Relaxed structures: Fm-3m TiN(100) on P42/nmc HfO2(100)

6 cells of TiN(100) on 3 of HfO2(100), with [011] along [011]; the film is strained by +4.8% and −2.2% in the plane and −0.4% along its normal. The learned potential PET-MAD placed the film on the substrate, for up to three pairs of terminations. DFT then relaxed up to 6 Å on each side of the interface, with the rest of the substrate held and the rest of the film rigid, and the same atoms of each slab alone.

The interface (33 Hf, 36 N, 66 O and 36 Ti atoms), relaxed in r2SCAN+rVV10:
171
Lattice="3.5642 5.1523 0 -7.1284 5.1523 0 0 0 44.8" pbc="T T F"
O -1.783 3.343 7.022
O 1.781 3.343 7.022
O -5.347 6.063 6.956
O -1.782 6.063 6.956
O 1.782 6.063 6.956
O -1.783 8.495 7.022
Hf -0.001 2.046 7.296
Hf -3.565 7.199 7.296
Hf -0.001 7.199 7.296
Hf -5.346 4.676 8.561
Hf -1.782 4.676 8.561
Hf 1.782 4.676 8.561
O 0.001 0.693 8.808
O -3.563 5.846 8.808
O 0.001 5.846 8.808
O -3.565 3.313 8.855
O -0.001 3.313 8.855
O -3.565 8.465 8.855
O -5.348 4.135 10.621
O -1.784 4.135 10.621
O 1.78 4.135 10.621
O -1.782 1.568 10.778
Hf 0.002 2.522 10.788
O -5.346 6.72 10.778
O -1.782 6.72 10.778
Hf -3.562 7.675 10.788
Hf 0.002 7.675 10.788
O 0 1.038 12.461
O -3.564 3.615 12.461
O 0 3.614 12.461
Hf -5.346 5.152 12.461
Hf -1.782 5.152 12.461
Hf 1.782 5.152 12.461
O -3.564 6.191 12.461
O 0 6.191 12.461
O -3.564 8.767 12.461
O -1.782 1.538 14.243
Hf -3.564 2.576 14.243
Hf 0 2.576 14.243
O -5.346 4.114 14.243
O -1.782 4.114 14.243
O 1.782 4.114 14.243
O -5.346 6.69 14.243
O -1.782 6.69 14.243
Hf -3.564 7.728 14.243
O 0 1.038 16.025
O -3.564 3.615 16.025
O 0 3.614 16.025
Hf -5.346 5.152 16.025
Hf -1.782 5.152 16.025
Hf 1.782 5.152 16.025
O -3.564 6.191 16.025
O 0 6.191 16.025
O -3.564 8.767 16.025
O -1.782 1.538 17.807
Hf -3.564 2.576 17.807
Hf 0 2.576 17.807
O -5.346 4.114 17.807
O -1.782 4.114 17.807
O 1.782 4.114 17.807
O -5.346 6.69 17.807
O -1.782 6.69 17.807
Hf -3.564 7.728 17.807
O 0 1.038 19.589
O -3.564 3.615 19.589
O 0 3.614 19.589
Hf -5.346 5.152 19.589
Hf -1.782 5.152 19.589
Hf 1.782 5.152 19.589
O -3.564 6.191 19.589
O 0 6.191 19.589
O -3.564 8.767 19.589
O -1.77 1.688 21.161
Hf -0.05 7.598 21.289
Hf -3.633 7.735 21.317
Hf -0.018 2.645 21.399
O -5.41 4.119 21.389
O -1.482 4.242 21.439
O 1.746 4.184 21.413
O -5.366 6.673 21.438
O -1.887 6.692 21.42
O -3.453 3.66 22.938
O 0.064 6.175 23.002
O -3.649 8.691 23.107
O -0.147 1.007 23.174
Hf -5.43 5.076 23.173
Hf -1.805 5.101 23.291
O 0.241 3.501 23.416
O -3.682 6.101 23.389
Hf 1.757 4.856 23.468
Hf -0.045 7.694 24.586
O -5.184 3.873 24.84
O -1.727 6.537 24.803
Hf -0.364 2.098 24.947
O -1.738 3.689 24.883
Hf -3.475 7.682 24.91
O 1.309 6.26 25.129
O 2.956 4.485 25.249
O -5.478 7.04 25.173
N -0.544 1.697 27.132
N -3.507 7.612 27.126
N -3.034 3.318 27.21
Ti -3.893 9.793 27.224
N 1.14 4.189 27.294
N -5.341 5.071 27.349
N -1.175 5.897 27.331
Ti 0.862 6.265 27.306
Ti -5.578 7.153 27.301
Ti -0.939 3.865 27.385
Ti -3.261 5.428 27.437
Ti -1.479 8.169 27.409
Ti -0.581 1.615 29.328
N 0.895 6.338 29.347
Ti -3.581 7.658 29.348
N -3.874 9.789 29.333
Ti -2.974 3.305 29.389
N -0.892 3.767 29.365
Ti 1.184 4.198 29.373
Ti -5.378 5.072 29.413
N -3.273 5.487 29.377
Ti -1.17 5.925 29.404
N -5.649 7.207 29.357
N -1.491 8.071 29.377
Ti -0.904 3.764 31.44
Ti -3.269 5.492 31.445
Ti 0.892 6.345 31.442
Ti -5.644 7.209 31.441
Ti -3.87 9.78 31.441
N -0.599 1.621 31.468
N -2.978 3.34 31.487
N 1.184 4.198 31.48
N -5.354 5.063 31.495
N -1.192 5.92 31.497
N -3.569 7.639 31.477
Ti -1.493 8.066 31.452
Ti -0.6 1.624 33.576
Ti -2.976 3.342 33.576
N -0.895 3.77 33.551
Ti 1.182 4.2 33.576
Ti -5.352 5.059 33.576
N -3.271 5.488 33.551
Ti -1.194 5.918 33.576
N 0.887 6.346 33.551
N -5.647 7.205 33.551
Ti -3.57 7.635 33.576
N -1.489 8.064 33.551
N -3.865 9.781 33.551
N -0.599 1.622 35.669
N -2.975 3.34 35.669
Ti -0.897 3.769 35.65
N 1.184 4.198 35.669
N -5.351 5.057 35.669
Ti -3.273 5.487 35.65
N -1.193 5.916 35.669
Ti 0.885 6.346 35.65
Ti -5.649 7.204 35.65
N -3.569 7.633 35.669
Ti -1.491 8.063 35.65
Ti -3.867 9.78 35.65
Ti -0.598 1.621 37.637
Ti -2.975 3.339 37.637
Ti 1.184 4.198 37.637
Ti -5.351 5.056 37.637
Ti -1.193 5.915 37.637
Ti -3.569 7.633 37.637
N -0.895 3.772 37.802
N -3.271 5.489 37.802
N 0.887 6.348 37.802
N -5.647 7.207 37.802
N -1.489 8.065 37.802
N -3.865 9.783 37.802

The strained slab of Fm-3m TiN(100) alone (36 N and 36 Ti atoms), relaxed in r2SCAN+rVV10:
72
Lattice="3.5642 5.1523 0 -7.1284 5.1523 0 0 0 24" pbc="T T F"
N -0.587 1.615 6.716
N -2.963 3.333 6.716
N 1.195 4.191 6.716
N -5.339 5.05 6.716
N -1.181 5.909 6.716
N -3.557 7.626 6.716
Ti -0.884 3.762 6.875
Ti -3.26 5.479 6.875
Ti 0.898 6.338 6.875
Ti -5.636 7.197 6.875
Ti -1.478 8.055 6.875
Ti -3.854 9.772 6.875
N -0.884 3.762 8.839
N -3.26 5.48 8.84
N 0.898 6.338 8.84
N -5.636 7.197 8.84
N -1.478 8.056 8.84
N -3.854 9.773 8.84
Ti -0.587 1.615 8.878
Ti -2.963 3.333 8.878
Ti 1.195 4.192 8.878
Ti -5.339 5.05 8.878
Ti -1.181 5.909 8.878
Ti -3.557 7.627 8.878
Ti -0.883 3.762 10.929
Ti -3.26 5.48 10.929
Ti 0.898 6.338 10.929
Ti -5.636 7.197 10.929
Ti -1.478 8.055 10.929
Ti -3.854 9.773 10.929
N -0.587 1.615 10.976
N -2.963 3.333 10.976
N 1.196 4.191 10.976
N -5.339 5.05 10.976
N -1.181 5.909 10.976
N -3.557 7.626 10.976
N -0.882 3.762 13.039
N -3.259 5.48 13.039
N 0.9 6.338 13.039
N -5.635 7.197 13.039
N -1.477 8.056 13.039
N -3.853 9.773 13.039
Ti -0.587 1.616 13.064
Ti -2.964 3.334 13.064
Ti 1.195 4.192 13.064
Ti -5.34 5.051 13.064
Ti -1.182 5.91 13.064
Ti -3.558 7.627 13.064
Ti -0.884 3.761 15.138
Ti -3.261 5.479 15.138
Ti 0.898 6.338 15.138
Ti -5.637 7.196 15.138
Ti -1.479 8.055 15.138
Ti -3.855 9.773 15.138
N -0.586 1.614 15.157
N -2.962 3.332 15.157
N 1.196 4.19 15.157
N -5.338 5.049 15.157
N -1.18 5.908 15.157
N -3.556 7.625 15.157
Ti -0.586 1.613 17.125
Ti -2.962 3.331 17.125
Ti 1.196 4.19 17.125
Ti -5.338 5.048 17.125
Ti -1.18 5.907 17.125
Ti -3.556 7.625 17.125
N -0.882 3.764 17.29
N -3.259 5.481 17.29
N 0.9 6.34 17.29
N -5.635 7.199 17.29
N -1.477 8.057 17.29
N -3.853 9.775 17.29
